Relaxed structures: amorphous Ca0.5La0.5O0.76N0.33 on 4H-SiC

The learned potential PET-MAD made the insulator by melting and quenching. DFT then relaxed each cell, the stacks only partly.

A cell of the glass alone (Ca24La24N16O36), relaxed in r2SCAN:
100
Lattice="12.33 0.3769 -0.373 0.3769 11.9108 -0.2208 -0.373 -0.2208 12.9575" pbc="T T T"
O 12.314 6.817 -0.375
Ca 3.507 7.585 -0.203
O 5.293 11.65 0.018
O 6.987 2.064 0.074
Ca 9.736 10.122 0.053
La 11.886 0.484 0.204
La 10.078 6.482 0.202
N 11.993 3.057 0.301
O 3.843 3.022 0.467
La 7.043 7.116 0.492
O 8.318 4.726 0.58
Ca 0.792 8.472 0.686
Ca 7.494 11.959 0.711
La 9.354 2.647 0.958
Ca 6.004 3.783 0.997
O 2.101 0.516 1.085
N 9.107 8.273 1.211
O 9.464 0.265 1.276
O 2.948 9.33 1.306
Ca 0.619 5.163 1.701
Ca 4.178 1.263 1.805
Ca 5.189 9.647 1.753
O 11.04 5.812 2.379
O 1.194 7.147 2.498
Ca 0.948 1.958 2.703
O 6.286 7.819 2.652
Ca 2.385 11.032 2.75
O 0.347 11.815 2.663
O 6.588 11.189 2.761
Ca 8.115 9.275 3.116
O 9.466 2.5 3.319
O 5.957 3.513 3.27
Ca 3.007 7.74 3.653
La 11.587 7.95 3.68
La 10.788 12.045 3.68
O 2.978 1.332 3.856
La 6.365 5.752 3.962
La 10.613 4.472 4.156
O 3.692 9.976 4.173
N 10.03 9.862 4.352
O 0.371 3.085 4.49
N 4.268 5.861 4.746
Ca 4.163 3.388 4.777
La 5.308 11.601 4.848
La 7.638 2.473 4.958
N 8.114 4.656 5.32
O 10.825 6.498 5.413
N 1.161 7.861 5.513
O 0.401 11.746 5.71
O 5.526 1.917 5.881
O 9.324 0.774 6.014
La 1.525 1.7 5.974
La 2.157 9.879 6.234
N 6.495 10.234 6.319
La 8.839 10.308 6.466
La 2.616 6.192 6.56
Ca 9.145 6.022 6.777
O 2.881 3.458 6.872
La 5.984 8.094 6.957
La 11.817 8.06 7.148
O 3.282 0.185 7.29
N 3.626 8.238 7.34
N 8.443 8.054 7.449
La 11.117 0.432 7.505
Ca 4.532 2.095 7.973
O 0.311 1.876 8.126
N 0.838 6.102 8.35
Ca 5.35 10.931 8.327
N 0.994 10.033 8.427
Ca 1.45 3.746 8.711
O 9.916 11.072 8.685
O 6.02 8.758 9.301
La 1.824 0.36 9.478
O 6.025 0.727 9.549
O 11.054 8.154 9.493
La 2.846 8.634 9.468
La 8.668 8.402 9.695
Ca 11.898 10.262 10.035
N 3.262 2.318 10.062
O 3.806 10.79 10.232
Ca 8.11 0.345 10.339
Ca 5.473 6.866 10.546
O 3.151 6.437 10.63
La 0.425 6.397 10.7
La 11.258 2.894 10.865
O 0.798 4.002 10.977
N 8.073 6.405 11.051
La 7.419 4.159 11.18
N 0.106 0.466 11.256
O 9.072 2.306 11.269
Ca 5.776 9.998 11.268
Ca 4.881 1.178 11.432
La 3.314 4.203 11.418
O 7.887 10.612 11.539
O 1.503 8.545 11.577
N 5.449 4.959 12.02
O 11.377 10.083 12.278
Ca 2.827 10.528 12.403
Ca 1.544 1.969 12.546
N 5.109 8.264 12.51

A cell of the glass alone (Ca24La24N16O36), relaxed in r2SCAN:
100
Lattice="12.876 0.043 0.2401 0.043 12.7224 -0.2188 0.2401 -0.2188 12.0467" pbc="T T T"
La 5.697 3.522 0.109
O 2.409 5.245 0.163
N 12.079 7.401 0.239
N 12.342 11.451 0.185
La 9.69 3.343 0.34
N 9.239 5.576 0.44
Ca 7.572 0.463 0.632
Ca 4.615 10.079 0.634
O 12.514 3.781 0.925
Ca 3.881 6.616 1.029
La 0.115 9.26 1.13
La 4.034 0.912 1.197
O 5.86 5.57 1.179
N 1.664 0.999 1.253
N 2.446 10.586 1.446
Ca 1.93 3.43 1.492
O 7.506 2.701 1.57
La 8.555 9.735 1.923
O 10.545 1.672 1.966
O 4.247 3.099 1.961
La 10.524 6.953 2.143
La 11.085 12.096 2.078
N 10.822 9.623 2.475
O 8.257 12.14 2.646
N 8.114 7.474 2.694
O 5.293 9.58 2.714
La 7.603 5 2.793
La 1.859 12.424 2.92
Ca 8.582 1.676 3.243
O 3.281 6.872 3.227
O 0.791 8.599 3.363
La 3.056 9.189 3.532
La 11.758 3.483 3.582
Ca 5.803 11.566 3.619
O 1.368 3.933 3.683
O 9.333 3.767 3.828
Ca 4.031 4.591 3.756
O 11.739 5.832 3.759
O 12.589 11.962 3.802
La 1.036 6.291 4.113
La 6.43 7.961 4.171
O 6.034 5.55 4.311
N 3.903 0.081 4.561
Ca 11.974 9.845 4.638
Ca 8.466 11.783 5.073
O 6.748 10.355 5.219
O 7.878 1.28 5.398
N 11.577 2.638 5.815
Ca 1.639 2.674 5.797
O 3.423 9.737 5.845
O 10.459 11.301 5.754
Ca 11.903 0.32 5.904
N 3.868 3.811 5.962
La 9.115 3.115 6.137
La 5.379 2.157 6.153
O 1.077 6.428 6.37
O 6.801 7.494 6.427
La 3.214 12.063 6.404
O 1.089 0.321 6.583
Ca 5.617 5.559 6.568
O 12.552 9.06 6.777
Ca 5.55 9.274 6.935
O 6.917 3.737 7.118
La 2.045 8.63 7.428
Ca 2.565 5.199 7.475
Ca 11.935 6.933 7.474
Ca 10.739 10.024 7.544
N 3.796 7.162 7.868
O 4.407 0.894 7.952
O 1.459 3.284 8.061
Ca 8.029 7.647 8.248
O 9.603 2.931 8.373
Ca 0.435 12.118 8.385
O 10.204 8.058 8.524
La 12.018 3.337 8.616
O 2.057 10.642 8.792
O 6.573 9.234 8.916
O 11.152 11.671 8.94
Ca 7.746 3.898 9.176
Ca 2.795 1.979 9.347
N 12.008 5.487 9.407
La 9.589 0.811 9.59
Ca 5.211 7.472 9.608
O 7.214 6.101 9.733
La 5.81 0.425 9.976
O 1.192 0.704 10.191
N 7.582 1.947 10.635
O 11.157 2.074 10.643
La 10.528 6.888 10.658
Ca 7.476 10.234 10.669
Ca 10.786 10.51 10.883
O 9.061 11.89 10.988
N 4.433 1.708 11.114
La 0.585 5.241 11.306
La 1.906 11.58 11.263
O 5.249 7.877 11.787
N 8.96 8.788 11.756
N 5.909 11.819 11.856
La 7.481 6.855 12.036
Ca 12.769 1.386 12.187

A cell of the glass alone (Ca24La24N16O36), relaxed in r2SCAN:
100
Lattice="12.63 -0.2119 -0.1919 -0.2119 12.3044 -0.4109 -0.1919 -0.4109 12.6651" pbc="T T T"
O 9.79 6.319 -0.232
La 2.349 8.465 0.135
O 7.386 4.007 0.18
Ca 6.693 12.134 0.286
O 11.481 9.661 0.518
Ca 9.159 2.245 0.732
La 11.466 4.757 0.701
N 3.173 6.195 0.709
N 7.896 10.227 0.69
N 1.605 0.505 0.829
La 5.174 4.928 1.17
O 10.87 0.386 1.253
O 0.939 3.858 1.426
N 6.441 7.096 1.378
La 8.372 5.897 1.604
Ca -0.185 11.668 1.702
O 10.234 3.654 2.23
O 7.881 1.194 2.307
Ca 11.379 8.367 2.358
Ca 9.099 11.868 2.401
O 2.457 8.819 2.464
Ca 1.933 2.082 2.568
O 12.212 6.242 2.593
Ca 4.444 7.671 2.597
Ca 7.368 9.051 2.794
La 1.785 5.577 3.043
O 9.278 7.745 3.218
O 4.444 5.443 3.467
Ca 11.638 2.345 3.641
O 8.111 4.994 3.719
Ca 8.471 2.814 3.841
La 1.951 10.535 3.858
O 0.9 0.617 4.01
Ca 10.392 5.626 4.022
N 12.242 9.698 4.069
O 8.346 10.556 4.18
N 1.759 3.641 4.444
O 5.667 8.198 4.405
Ca 6.422 6.085 4.537
O 10.24 0.735 4.583
Ca 11.863 11.839 4.904
N 11.061 3.829 5.236
La 9.618 8.906 5.248
Ca 3.71 4.508 5.459
O 2.246 6.447 5.691
O 10.891 7.015 5.75
N 2.573 9.581 5.762
La 0.425 8.195 5.858
La 8.382 0.212 6.006
Ca 2.043 1.727 5.988
N 7.759 2.474 6.089
La 4.058 7.927 6.238
La 0.394 4.664 6.339
O 5.761 5.709 6.677
La 9.591 3.839 6.989
O 0.966 0.063 7.103
N 4.028 2.731 7.076
O 8.725 8.417 7.327
La 6.242 3.376 7.504
Ca 1.796 10.66 7.624
O 8.577 11.829 7.648
O 1.024 2.923 7.784
Ca 10.64 7.233 8.128
N 0.092 8.987 8.06
O 12.192 5.538 8.154
La 7.134 7.032 8.338
N 10.726 2.443 8.443
O 8.935 5.617 8.663
O 3.854 7.89 8.682
Ca -0.118 1.043 8.772
Ca 8.661 9.986 8.923
La 2.885 2.951 9.023
Ca 1.264 7.074 9.11
O 7.294 2.777 9.61
La 11.996 3.769 9.649
O 6.713 9.01 9.725
La 9.318 1.098 9.793
O 2.415 5.089 9.827
O 2.262 10.912 9.828
Ca 4.485 9.919 10.042
O 10.141 8.838 10.208
La -0.197 9.992 10.168
O 6.498 6.022 10.397
La 4.257 6.447 10.414
N 11.227 -0.42 10.497
O 1.103 2.054 10.595
Ca 8.355 4.643 10.755
N 0.566 7.704 11.226
La 6.14 1.967 11.417
N 10.675 2.912 11.582
Ca 10.974 7.535 11.746
O 4.318 8.406 11.7
O 5.073 -0.301 11.755
La 2.842 0.368 11.752
O 8.016 0.534 11.83
La 12.076 0.974 12.15
N 3.97 2.955 12.09
La 1.98 4.088 12.112
La 6.796 8.15 12.053
Ca 9.696 10.545 12.067

A cell of the glass alone (Ca24La24N16O36), relaxed in r2SCAN:
100
Lattice="11.7152 0.2112 0.2198 0.2112 12.8076 -0.1009 0.2198 -0.1009 12.3755" pbc="T T T"
O 10.295 8.98 0.239
Ca 7.359 8.558 0.288
O 8.022 10.793 0.631
N 3.005 4.627 0.837
Ca 3.95 9.459 0.778
N 0.419 11.632 0.796
La 2.188 0.15 1.05
La 7.27 0.178 1.093
O 0.451 1.877 1.146
La 9.386 4.198 1.072
La 0.65 9.253 1.136
La 4.546 2.901 1.555
O 8.99 1.865 1.799
O 11.375 5.038 1.846
O 2.615 8.449 2.264
Ca 9.229 9.79 2.322
La 6.969 6.222 2.541
O 3.618 1.024 2.73
Ca 0.98 3.303 2.743
La 3.187 5.947 2.738
O 7.349 8.559 2.714
N 6.036 4.095 2.751
La 10.681 0.577 3.044
O 6.883 0.372 3.326
O 11.12 8.727 3.288
O 8.801 5.258 3.461
La 10.851 6.497 3.742
O 9.874 11.329 3.771
La 7.608 2.577 3.905
N 3.066 4.044 4.036
O 1.325 6.287 4.106
N 0.44 1.585 4.321
Ca 5.207 12.739 4.265
Ca 1.981 8.434 4.464
Ca 2.8 1.81 4.664
Ca 6.218 8.934 4.729
O 9.254 1.191 4.853
O 6.268 6.522 4.911
Ca 5.159 4.243 4.997
Ca 8.286 12.148 5.025
O 4.053 8.617 5.298
Ca 10.53 9.819 5.326
Ca 1.125 12.262 5.428
O 5.309 1.954 5.601
O 3.306 12.578 5.626
O 0.983 10.001 5.682
N 6.126 11.136 5.737
La 1.656 4.592 5.868
O 10.912 5.103 5.955
La 8.294 5.875 6.048
La 10.414 2.709 6.108
N 8.059 3.628 6.092
O 9.801 7.805 6.077
Ca 3.68 10.474 6.455
La 4.562 7.069 7.034
Ca 4.074 1.03 7.276
O 5.186 4.757 7.269
N 2.224 6.267 7.303
O 2.572 2.746 7.44
N 9.089 10.99 7.378
Ca 11.29 6.85 7.486
O 0.793 12.329 7.528
La 6.54 2.949 7.631
La 6.831 11.131 7.805
O 6.49 8.647 7.925
Ca 0.655 10.114 7.9
Ca 8.854 8.613 8.187
N 10.523 2.177 8.436
Ca 10.379 12.699 8.442
Ca 1.107 1.444 8.608
N 3.144 9.688 8.693
Ca 3.288 4.676 8.765
O 9.235 6.275 8.756
O 5.729 0.721 8.911
O 11.427 8.395 9.173
Ca 1.979 7.513 9.353
La 9.784 3.979 9.523
N 4.537 6.703 9.625
N 7.468 3.748 9.749
La 5.07 8.878 9.917
O 11.519 11.681 10.233
La 6.992 5.934 10.312
Ca 7.28 1.572 10.503
O 1.755 5.415 10.46
O 8.455 8.662 10.492
La 2.16 10.885 10.564
Ca 4.349 0.476 10.825
N 1.951 1.086 10.907
La 10.29 7.194 11.064
La 9.674 10.639 11.15
O 8.855 0.182 11.329
O 10.769 3.354 11.58
O 2.414 8.609 11.627
Ca 3.519 6.473 11.747
La 11.217 0.886 11.878
La 1.423 3.631 11.882
N 3.977 11.354 11.93
O 5.898 1.376 12.242
N 8.515 6.053 12.293
O 5.489 7.835 12.252

A cell of the glass alone (Ca24La24N16O36), relaxed in r2SCAN:
100
Lattice="12.086 -0.7675 -0.0492 -0.7675 12.5292 -0.6536 -0.0492 -0.6536 12.5996" pbc="T T T"
La 1.947 5.311 -0.285
O 3.267 7.44 -0.28
La 4.863 3.376 -0.17
O 6.567 5.043 0.074
O 9.573 5.892 0.244
La 6.407 0.055 0.41
N 0.071 4.012 0.375
Ca 9.776 0.166 0.543
Ca 4.712 9.047 0.586
N 9.159 9.04 0.617
La 7.724 7.251 1.132
Ca 1.698 8.473 1.106
Ca 7.798 3.411 1.195
O 2.97 3.507 1.171
La 0.892 2.043 1.455
O 5.937 2.051 1.566
Ca 11.075 10.202 1.609
La 10.905 4.656 1.75
O 1.273 6.365 1.926
O 8.067 -0.332 2.073
O 1.844 -0.19 2.066
O 3.305 9.368 2.3
O 11.002 0.458 2.448
O 6.343 8.751 2.472
O 0.3 9.557 2.756
La 7.915 10.453 2.844
Ca 2.069 11.015 3.049
N 9.151 3.634 3.074
Ca 2.595 4.619 3.151
La 4.86 1.723 3.568
La 9.039 1.451 3.723
O 10.141 10.658 3.74
La 0.93 7.565 3.939
O 1.318 2.909 4.001
Ca 4.7 9.236 3.952
O 11.131 5.593 4.179
O 4.392 3.788 4.318
Ca 0.151 0.934 4.453
O 6.806 1.553 4.585
O 4.37 -0.304 5.009
Ca 9.112 5.072 4.97
Ca -0.472 10.211 5.076
N 7.138 11.014 5.128
N 1.969 5.769 5.238
Ca 5.496 5.454 5.365
N 1.982 9.408 5.405
O 10.629 1.282 5.52
La -0.041 4.379 5.452
O 5.044 7.744 5.725
Ca 2.963 3.51 6.083
La 9.435 11.382 6.115
O 1.068 -0.164 6.268
La 6.429 0.242 6.435
La 2.357 11.439 6.366
O 7.456 5.73 6.452
La 2.926 7.544 6.636
Ca 6.322 9.452 6.639
O 10.174 4.158 6.796
N 10.265 9.44 6.95
O 4.406 4.775 7.298
O 4.603 11.067 7.533
Ca 9.883 1.926 7.581
O 1.012 3.731 7.568
O 3.549 1.555 7.797
Ca 1.111 1.482 7.975
Ca 8.238 4.292 8.038
N 7.304 1.878 8.063
Ca 5.862 6.526 8.134
La 9.169 7.727 8.077
N 6.918 8.587 8.715
N 10.99 0.149 8.785
La 5.243 3.078 8.768
Ca 11.298 4.531 8.843
Ca 2.563 4.962 8.896
N 3.727 7.475 8.932
La 11.151 10.662 9.241
N 1.542 11.496 9.384
O 6.625 4.874 9.545
La 4.744 9.545 9.456
Ca 4.158 0.17 9.602
O 9.768 3.043 9.558
O 9.689 5.867 9.632
La 7.962 0.747 10.138
N 9.91 8.77 10.052
O 0.943 5.79 10.285
Ca 2.125 7.678 10.569
N 3.735 3.865 10.656
O 7.227 11.295 10.878
O 5.701 0.946 11.022
Ca 8.457 4.324 11.037
La 7.809 9.058 11.02
La 11.048 1.682 11.051
Ca 5.176 5.781 11.179
La 10.623 7.135 11.502
N 4.005 10.216 11.704
La 1.738 10.96 11.699
O 0.701 8.885 11.946
O 6.402 7.432 12.048
O 11.787 -0.439 12.054
N 8.883 1.602 12.112

A cell of the glass alone (Ca24La24N16O36), relaxed in r2SCAN:
100
Lattice="12.3598 -0.0257 -0.0995 -0.0257 12.4093 0.1049 -0.0995 0.1049 12.2497" pbc="T T T"
N 5.346 8.262 0.031
O 10.627 2.307 0.199
Ca 0.685 5.931 0.2
O 1.434 3.644 0.423
Ca 7.175 9.862 0.5
O 2.17 7.525 0.604
La 8.55 3.185 0.661
N 4.527 5.083 0.751
La 4.18 12.12 1.052
La 10.181 12.336 1.19
La 9.797 6.588 1.282
La 3.533 3.038 1.433
Ca 3.417 9.068 1.465
Ca 12.019 3.399 1.668
La 5.979 6.81 1.829
O 8.059 8.072 1.849
Ca 0.086 8.798 1.947
O 8.286 11.125 1.945
O 8.633 1.491 2.263
O 0.481 5.586 2.412
Ca 2.73 6.019 2.446
N 11.214 10.693 2.439
N 9.789 4.362 2.468
N 4.909 1.232 2.688
O 10.811 7.744 3.014
O 1.834 10.029 2.998
O 12.036 1.577 3.144
La 7.062 0.115 3.253
N 4.329 7.723 3.279
La 9.398 9.562 3.436
O 3.026 3.889 3.717
La 9.878 2.504 3.968
Ca 11.681 5.944 4.198
La 0.197 11.587 4.151
Ca 4.804 2.727 4.473
Ca 1.308 2.423 4.58
O 7.388 10.581 4.841
La 2.708 8.916 4.874
Ca 6.003 8.81 4.994
O 7.988 1.147 5.138
O 10.682 10.816 5.407
O 0.373 4.128 5.543
Ca 2.302 5.302 5.468
N 1.105 7.289 5.577
Ca 8.361 5.607 5.878
O 9.612 3.639 5.968
O 9.947 7.157 6.036
O 1.112 10.404 6.185
O 0.566 1.134 6.32
La 11.769 8.567 6.349
Ca 8.741 11.555 6.328
O 6.882 7.381 6.456
N 4.299 2.205 6.616
N 4.416 9.702 6.562
La 5.126 12.028 6.842
La 11.527 3.121 7.185
O 3.626 5.942 7.155
La 8.059 2.113 7.287
O 7.278 4.371 7.461
Ca 8.631 8.224 7.526
Ca 2.392 1.376 7.631
La 11.712 11.774 7.65
La 4.981 4.239 7.83
Ca 5.031 7.64 7.782
N 10.079 1.027 7.988
Ca 2.526 10.225 7.976
N 6.835 0.126 8.141
Ca 1.863 6.904 8.194
O 9.59 10.251 8.184
O -0.064 8.124 8.702
O 3.566 12.117 8.813
N 10.638 4.072 9.237
O 0.869 1.775 9.364
O 9.109 7.095 9.421
O 3.179 8.504 9.409
O 0.748 10.901 9.421
La 8.451 4.775 9.524
Ca 11.43 6.267 9.641
O 5.692 6.223 9.693
La 8.398 11.648 9.743
O 4.262 3.449 9.851
La 5.453 1.254 10.142
La 10.925 1.89 10.214
N 1.505 5.851 10.227
Ca 10.111 9.002 10.247
La 2.007 3.542 10.519
N 7.378 2.744 10.585
Ca 4.564 10.073 10.621
Ca 1.979 12.363 10.595
La 1.036 8.932 10.784
O 7.986 9.571 10.762
Ca 7.207 7.464 10.858
O 10.208 12.114 11.14
Ca 5.826 4.45 11.242
La 3.709 6.734 11.154
O 5.769 11.743 11.679
N 11.431 7.759 11.795
N 3.45 1.401 11.877
O 2.727 10.571 11.852
O 7.866 5.559 12.016

A periodic stack with two interfaces, and hydrogen caps where the channel is cut (C120Ca23H24La23N19O41Si120), relaxed in r2SCAN:
370
Lattice="9.2284 5.328 0 -9.2284 5.328 0 0 0 51.5005" pbc="T T T"
Si 0.015 5.318 0.366
Si 4.6 7.987 0.435
C 7.664 4.437 0.55
C -0.006 1.758 0.592
C -7.689 4.441 0.557
C -4.601 4.447 0.649
C -1.532 4.429 0.644
C 1.552 4.417 0.625
C 4.59 4.445 0.609
C -6.144 7.087 0.573
C -3.085 7.089 0.6
C 0.002 7.107 0.631
C 3.051 7.1 0.627
C -3.064 1.794 0.656
Si 0.003 1.766 2.48
Si -7.692 4.447 2.46
Si -1.538 4.437 2.549
Si 1.549 4.426 2.534
Si 4.612 4.434 2.481
Si 7.68 4.436 2.458
Si -6.155 7.096 2.466
Si -3.08 7.107 2.483
Si -0.003 7.115 2.538
Si 3.067 7.1 2.544
Si -3.065 1.77 2.555
Si -4.616 4.454 2.552
C -1.538 0.888 3.142
C 1.538 0.888 3.142
C -6.152 3.552 3.142
C -3.076 3.552 3.142
C 0 3.552 3.142
C 3.076 3.552 3.142
C 6.152 3.552 3.142
C -4.614 6.216 3.142
C -1.538 6.216 3.142
C 1.538 6.216 3.142
C 4.614 6.216 3.142
C 0 8.88 3.142
Si -1.538 0.888 5.036
Si 1.538 0.888 5.036
Si -6.152 3.552 5.036
Si -3.076 3.552 5.036
Si 0 3.552 5.036
Si 3.076 3.552 5.036
Si 6.152 3.552 5.036
Si -4.614 6.216 5.036
Si -1.538 6.216 5.036
Si 1.538 6.216 5.036
Si 4.614 6.216 5.036
Si 0 8.88 5.036
C -3.076 1.776 5.666
C 0 1.776 5.666
C 3.076 1.776 5.666
C -7.69 4.44 5.666
C -4.614 4.44 5.666
C -1.538 4.44 5.666
C 1.538 4.44 5.666
C 4.614 4.44 5.666
C 7.69 4.44 5.666
C -3.076 7.104 5.666
C 0 7.104 5.666
C 3.076 7.104 5.666
Si -3.076 1.776 7.554
Si 0 1.776 7.554
Si 3.076 1.776 7.554
Si -7.69 4.44 7.554
Si -4.614 4.44 7.554
Si -1.538 4.44 7.554
Si 1.538 4.44 7.554
Si 4.614 4.44 7.554
Si 7.69 4.44 7.554
Si -3.076 7.104 7.554
Si 0 7.104 7.554
Si 3.076 7.104 7.554
C 0 0 8.178
C -4.614 2.664 8.178
C -1.538 2.664 8.178
C 1.538 2.664 8.178
C 4.614 2.664 8.178
C -6.152 5.328 8.178
C -3.076 5.328 8.178
C 0 5.328 8.178
C 3.076 5.328 8.178
C 6.152 5.328 8.178
C -1.538 7.992 8.178
C 1.538 7.992 8.178
Si 0 0 10.071
Si -4.614 2.664 10.071
Si -1.538 2.664 10.071
Si 1.538 2.664 10.071
Si 4.614 2.664 10.071
Si -6.152 5.328 10.071
Si -3.076 5.328 10.071
Si 0 5.328 10.071
Si 3.076 5.328 10.071
Si 6.152 5.328 10.071
Si -1.538 7.992 10.071
Si 1.538 7.992 10.071
C -3.076 1.776 10.702
C 0 1.776 10.702
C 3.076 1.776 10.702
C -7.69 4.44 10.702
C -4.614 4.44 10.702
C -1.538 4.44 10.702
C 1.538 4.44 10.702
C 4.614 4.44 10.702
C 7.69 4.44 10.702
C -3.076 7.104 10.702
C 0 7.104 10.702
C 3.076 7.104 10.702
H -3.076 1.776 11.772
H 0 1.776 11.772
H 3.076 1.776 11.772
H -7.69 4.44 11.772
H -4.614 4.44 11.772
H -1.538 4.44 11.772
H 1.538 4.44 11.772
H 4.614 4.44 11.772
H 7.69 4.44 11.772
H -3.076 7.104 11.772
H 0 7.104 11.772
H 3.076 7.104 11.772
H -3.076 1.776 15.632
H 0 1.776 15.632
H 3.076 1.776 15.632
H -7.69 4.44 15.632
H -4.614 4.44 15.632
H -1.538 4.44 15.632
H 1.538 4.44 15.632
H 4.614 4.44 15.632
H 7.69 4.44 15.632
H -3.076 7.104 15.632
H 0 7.104 15.632
H 3.076 7.104 15.632
C -3.076 1.776 16.702
C 0 1.776 16.702
C 3.076 1.776 16.702
C -7.69 4.44 16.702
C -4.614 4.44 16.702
C -1.538 4.44 16.702
C 1.538 4.44 16.702
C 4.614 4.44 16.702
C 7.69 4.44 16.702
C -3.076 7.104 16.702
C 0 7.104 16.702
C 3.076 7.104 16.702
Si 0 0 17.333
Si -4.614 2.664 17.333
Si -1.538 2.664 17.333
Si 1.538 2.664 17.333
Si 4.614 2.664 17.333
Si -6.152 5.328 17.333
Si -3.076 5.328 17.333
Si 0 5.328 17.333
Si 3.076 5.328 17.333
Si 6.152 5.328 17.333
Si -1.538 7.992 17.333
Si 1.538 7.992 17.333
C 0 0 19.227
C -4.614 2.664 19.227
C -1.538 2.664 19.227
C 1.538 2.664 19.227
C 4.614 2.664 19.227
C -6.152 5.328 19.227
C -3.076 5.328 19.227
C 0 5.328 19.227
C 3.076 5.328 19.227
C 6.152 5.328 19.227
C -1.538 7.992 19.227
C 1.538 7.992 19.227
Si -3.076 1.776 19.85
Si 0 1.776 19.85
Si 3.076 1.776 19.85
Si -7.69 4.44 19.85
Si -4.614 4.44 19.85
Si -1.538 4.44 19.85
Si 1.538 4.44 19.85
Si 4.614 4.44 19.85
Si 7.69 4.44 19.85
Si -3.076 7.104 19.85
Si 0 7.104 19.85
Si 3.076 7.104 19.85
C -3.076 1.776 21.738
C 0 1.776 21.738
C 3.076 1.776 21.738
C -7.69 4.44 21.738
C -4.614 4.44 21.738
C -1.538 4.44 21.738
C 1.538 4.44 21.738
C 4.614 4.44 21.738
C 7.69 4.44 21.738
C -3.076 7.104 21.738
C 0 7.104 21.738
C 3.076 7.104 21.738
Si -1.538 0.888 22.369
Si 1.538 0.888 22.369
Si -6.152 3.552 22.369
Si -3.076 3.552 22.369
Si 0 3.552 22.369
Si 3.076 3.552 22.369
Si 6.152 3.552 22.369
Si -4.614 6.216 22.369
Si -1.538 6.216 22.369
Si 1.538 6.216 22.369
Si 4.614 6.216 22.369
Si 0 8.88 22.369
C -1.538 0.888 24.262
C 1.538 0.888 24.262
C -6.152 3.552 24.262
C -3.076 3.552 24.262
C 0 3.552 24.262
C 3.076 3.552 24.262
C 6.152 3.552 24.262
C -4.614 6.216 24.262
C -1.538 6.216 24.262
C 1.538 6.216 24.262
C 4.614 6.216 24.262
C 0 8.88 24.262
Si -4.595 4.447 24.774
Si 3.073 7.083 24.79
Si 1.522 9.772 24.767
Si -3.096 1.79 24.918
Si -0.001 1.781 24.932
Si 4.612 4.426 24.928
Si 7.695 4.448 24.935
Si -6.152 7.083 24.918
Si -3.066 7.103 24.944
Si 0.018 7.117 24.95
Si -1.527 4.441 24.956
Si 1.529 4.446 24.956
C -4.553 4.465 26.573
C 3.071 7.038 26.593
C 1.504 9.778 26.553
C 0.005 1.786 26.84
C 4.602 4.4 26.845
C -1.524 4.444 26.881
C 1.536 4.463 26.884
C 7.706 4.489 26.852
C -6.149 7.016 26.886
C -3.043 7.089 26.88
C 6.073 7.146 26.885
C 0.062 7.172 26.931
Si -6.148 5.085 27.153
Si 1.738 8.105 27.228
Si 4.397 8.112 27.207
Si 6.124 5.331 27.445
Si 3.079 5.381 27.449
Si -1.547 2.657 27.497
Si 1.547 2.681 27.483
Si -9.103 5.319 27.466
Si -3.116 5.265 27.452
Si -4.601 7.933 27.52
Si -1.521 8.057 27.534
Si -0.005 5.392 27.689
N -6.127 3.55 28.459
O -3.488 5.035 29.041
O 3.21 5.759 29.034
O -1.625 2.497 29.145
O 1.663 2.661 29.129
N -8.594 5.141 29.097
O 6.049 5.404 29.091
O -4.687 7.837 29.172
O -1.513 8.174 29.178
N -0.125 5.556 29.376
Ca 5.431 7.51 29.843
La -6.386 6.082 29.903
Ca 0.634 7.9 29.959
Ca 4.394 4.476 30.273
Ca -2.12 6.245 30.299
Ca 0.016 3.45 30.38
La 8.06 5.344 30.515
O 5.187 6.193 31.768
N -0.056 9.036 32.039
N -0.345 1.732 32.062
O -5.985 5.903 32.108
O -2.068 5.445 32.562
La -8.136 5.609 33.177
Ca -1.883 3.046 33.338
La 3.611 7.356 33.391
La -4.061 5.99 33.6
Ca 6.181 5.144 33.676
La -0.683 7.561 33.741
O -4.081 3.613 34.192
N -3.057 8.011 34.22
N 1.698 7.316 34.653
O 4.439 5.887 34.879
O -1.975 1.481 34.951
O -7.476 5.752 35.452
O -0.639 9.201 35.766
Ca -0.35 0.768 36.269
La 1.611 8.727 36.383
Ca -2.78 8.945 36.381
La -3.625 2.438 36.499
La 2.879 5.29 36.663
Ca -6.527 6.291 37.457
O -5.182 4.059 37.713
N 2.728 3.253 37.889
O 1.675 7.008 37.939
N 4.794 5.905 38.025
O 0.575 0.87 38.278
N -2.144 2.797 38.365
O -2.486 8.787 38.58
La 0.4 3.085 38.902
Ca 4.563 3.678 39.252
Ca -3.44 4.596 39.305
La 6.855 5.983 39.459
La 3.508 7.532 39.58
La -0.47 8.003 39.586
O -5.071 4.121 40.786
O -1.502 6.396 40.852
O 1.524 7.366 40.855
O -0.732 9.808 40.996
O 5.399 6.673 41.146
N 0.501 3.143 41.176
O 4.682 3.252 41.49
Ca 0.566 5.473 41.943
Ca 2.556 2.611 42.184
La 1.709 9.331 42.273
La -0.683 1.569 42.486
La -2.583 7.687 42.545
Ca -3.938 3.478 42.642
Ca 4.532 5.163 42.679
N 1.318 0.854 43.555
N 2.312 4.721 43.616
O 0.238 7.92 43.599
N 3.305 8.607 43.985
N -2.118 2.699 44.096
O 6.233 4.526 44.12
N -3.575 6.218 44.159
La 1.827 6.934 44.906
La 1.807 3.089 45.329
La -5.51 5.22 45.29
La 6.039 6.641 45.427
La -0.008 10.012 45.478
Ca -2.085 4.851 45.615
Ca -3.398 8.098 45.65
O 3.873 2.603 46.645
O -7.771 5.996 46.785
N 0.848 8.196 46.765
O -3.955 4.182 46.941
N 0.533 4.25 46.907
N 7.61 5.871 46.872
O -2.154 6.834 47.066
La -0.092 2.068 48.093
La -0.062 6.572 48.143
Ca -4.024 6.401 48.368
Ca 3.041 3.709 48.531
Ca -7.523 4.354 48.475
Ca 7.289 4.404 48.682
Ca -3.599 3.176 48.888
O 1.511 2.677 49.828
O 4.65 2.722 49.804
O -5.891 5.161 49.794
O 9.198 5.327 49.751
O 2.914 5.419 49.843
O -1.485 7.839 49.833
O 1.451 7.896 49.824
O -1.609 2.727 49.854
O -3.03 5.119 49.878
O 5.967 5.631 49.864
Si 1.536 2.626 51.436
Si 4.617 2.675 51.417
Si -6.124 5.311 51.389
Si 3.072 5.334 51.416
Si 6.085 5.361 51.436
Si -1.56 7.962 51.432
Si 1.526 7.994 51.413
Si -0.014 10.645 51.387
Si -1.516 2.661 51.461
Si -3.053 5.322 51.468
